Relaxed surfaces of SrLa5Bi6 (C2/m)

Miller indices refer to the conventional cell with roughly a = 8.2 Å, b = 14.2 Å, c = 8.2 Å, beta = 109.5°. A slab's termination, or an adsorbate's site, needn't be the most stable one. Unless it was free, the lattice is the bulk crystal's, which may come from another functional.

A (10-1) slab (24 Bi, 20 La and 4 Sr atoms), relaxed in r2SCAN+rVV10:
48
Lattice="9.404 0 0 0 14.1032 0 0 0 25.7186" pbc="T T F"
Bi 4.727 0 7.691
Bi 9.385 0 7.834
Bi 0.06 4.635 7.796
Bi 4.65 4.639 7.816
Bi 0.06 9.469 7.796
Bi 4.65 9.464 7.816
La 2.351 7.052 7.933
Sr 7.059 7.052 7.878
La 2.362 2.32 7.998
La 7.048 2.367 7.986
La 7.048 11.736 7.986
La 2.362 11.783 7.998
Bi 2.366 7.052 11.142
La 0.001 0 11.194
Sr 4.706 0 11.174
Bi 2.318 2.39 11.235
Bi 7.09 2.392 11.212
La -0.001 4.732 11.176
La 4.707 4.7 11.181
La -0.001 9.372 11.176
La 4.707 9.403 11.181
Bi 2.318 11.713 11.235
Bi 7.09 11.711 11.212
Bi 7.042 7.052 11.259
Bi 0.014 0 14.46
La 7.056 2.32 14.542
La 2.349 2.352 14.537
Bi 4.738 4.662 14.484
Bi 9.37 4.66 14.507
Sr 2.35 7.052 14.545
La 7.055 7.052 14.525
Bi 4.738 9.441 14.484
Bi 9.37 9.443 14.507
La 2.349 11.752 14.537
La 7.056 11.783 14.542
Bi 4.69 0 14.577
La 0.008 4.684 17.732
La 4.694 4.732 17.721
La 0.008 9.419 17.732
La 4.694 9.371 17.721
La 4.705 0 17.786
Sr 9.401 0 17.841
Bi 2.406 2.413 17.903
Bi 6.996 2.417 17.922
Bi 7.075 7.052 17.884
Bi 2.406 11.691 17.903
Bi 6.996 11.686 17.922
Bi 2.329 7.052 18.028

A (131) slab (24 Bi, 20 La and 4 Sr atoms), relaxed in r2SCAN+rVV10:
48
Lattice="10.5135 0 0 -4.2078 12.6169 0 0 0 25.7255" pbc="T T F"
Bi 9.45 3.161 7.695
Bi 3.139 1.133 7.815
Bi 5.264 5.255 7.83
Bi 1.052 7.284 7.821
Bi 7.273 9.428 7.804
Bi 3.23 11.611 7.828
Sr -0.007 10.516 7.893
La 0.025 0.007 7.979
La 6.321 2.102 7.989
La 2.088 4.208 8
La 8.405 6.313 7.979
La 4.168 8.419 7.957
La 3.139 1.042 11.175
Bi 6.258 2.084 11.213
Sr -1.051 3.154 11.167
Bi 2.154 4.233 11.234
La 5.271 5.266 11.206
Bi -2.115 6.358 11.21
La 1.052 7.369 11.192
Bi 4.192 8.416 11.168
La -3.155 9.465 11.182
La 3.142 11.563 11.191
Bi 6.312 12.567 11.217
Bi 0.005 10.511 11.267
La 0.005 0.003 14.534
Bi 3.142 1.056 14.458
La 6.302 2.102 14.543
La 2.095 4.197 14.534
Bi 5.262 5.209 14.515
La 8.389 6.301 14.519
Bi 0.993 7.333 14.492
Bi -3.112 9.483 14.513
Bi 3.14 11.617 14.508
Bi -1.046 3.151 14.558
Sr 4.198 8.413 14.558
La 0.008 10.525 14.551
La 5.255 5.254 17.747
La 1.058 7.359 17.726
La 7.339 9.465 17.737
La 3.122 11.559 17.746
Sr 3.153 1.05 17.833
La -1.022 3.148 17.768
Bi 6.387 2.139 17.922
Bi 2.094 4.282 17.904
Bi 8.396 6.312 17.895
Bi 0.008 10.434 17.911
Bi 6.222 12.572 17.898
Bi 4.21 8.406 18.031
